Relaxed structures: Fm-3m Li2S(110) on Pm-3m PbTiO3(110)

1 cell of Li2S(110) on 1 of PbTiO3(110), with [1-10] along [001]; the film is strained by −1.8% and −1.8% in the plane and +0.8% along its normal. The learned potential PET-MAD placed the film on the substrate, for up to three pairs of terminations. DFT then relaxed up to 6 Å on each side of the interface, with the rest of the substrate held and the rest of the film rigid, and the same atoms of each slab alone.

The interface (18 Li, 21 O, 7 Pb, 9 S and 7 Ti atoms), relaxed in r2SCAN+rVV10:
62
Lattice="3.9296 0 0 0 5.5573 0 0 0 50.4" pbc="T T F"
O 1.977 3.833 6.71
Pb 0.018 4.952 7.169
O 0.009 2.857 8.165
Ti 1.98 2.837 8.344
O 1.974 1.226 9.32
O 1.962 4.083 9.617
Ti 2.053 0.149 10.82
Pb 0.044 3.034 11.036
O 3.922 5.512 10.959
O 1.965 1.389 12.279
O 1.965 4.168 12.279
Pb 0 0 13.668
O 0 2.779 13.668
Ti 1.965 2.779 13.668
O 1.965 1.389 15.057
O 1.965 4.168 15.057
O 0 0 16.447
Ti 1.965 0 16.447
Pb 0 2.779 16.447
O 1.965 1.389 17.836
O 1.965 4.168 17.836
Pb 0 0 19.225
O 0 2.779 19.225
Ti 1.965 2.779 19.225
O 1.977 4.178 20.56
O 1.974 1.407 20.688
Pb 3.908 2.899 21.947
Ti 1.922 0.049 22.016
O 0.015 5.476 21.969
O 1.973 3.945 23.212
O 1.971 1.004 23.654
O 0.003 2.486 24.572
Ti 1.953 2.822 24.622
Pb 3.923 0.03 24.929
O 1.97 3.777 26.118
S 0.007 0.933 27.592
Li 1.974 2.45 27.56
Li 1.97 5.008 27.576
Li 0.008 2.306 29.64
Li 0.007 5.095 29.625
S 1.972 3.698 29.65
S 0.008 0.917 31.654
Li 1.973 2.316 31.662
Li 1.973 5.074 31.66
Li 0.01 2.296 33.683
S 1.974 3.695 33.683
Li 0.008 5.093 33.682
S 0.009 0.916 35.7
Li 1.973 2.315 35.7
Li 1.974 5.074 35.701
Li 0.01 2.296 37.719
S 1.974 3.695 37.718
Li 0.008 5.093 37.718
S 0.01 0.916 39.708
Li 1.974 2.312 39.723
Li 1.974 5.077 39.724
Li 0.011 2.28 41.729
Li 0.008 5.111 41.73
S 1.974 3.695 41.765
S 0.012 0.916 43.726
Li 1.975 2.175 43.653
Li 1.976 5.212 43.658

The strained slab of Fm-3m Li2S(110) alone (18 Li and 9 S atoms), relaxed in r2SCAN+rVV10:
27
Lattice="3.9296 0 0 0 5.5573 0 0 0 30.24" pbc="T T F"
S 0.015 0.908 7.095
Li 1.978 2.169 7.168
Li 1.978 5.204 7.166
Li 0.013 2.272 9.09
S 1.977 3.687 9.056
Li 0.011 5.102 9.091
S 0.012 0.908 11.112
Li 1.975 2.304 11.098
Li 1.977 5.067 11.095
Li 0.011 2.287 13.102
S 1.975 3.686 13.102
Li 0.01 5.085 13.101
S 0.011 0.907 15.119
Li 1.974 2.306 15.119
Li 1.976 5.066 15.12
Li 0.011 2.287 17.137
S 1.975 3.686 17.137
Li 0.01 5.085 17.137
S 0.012 0.907 19.127
Li 1.976 2.303 19.142
Li 1.976 5.069 19.143
Li 0.012 2.271 21.148
Li 0.01 5.102 21.149
S 1.976 3.687 21.184
S 0.014 0.907 23.145
Li 1.977 2.167 23.072
Li 1.978 5.203 23.077
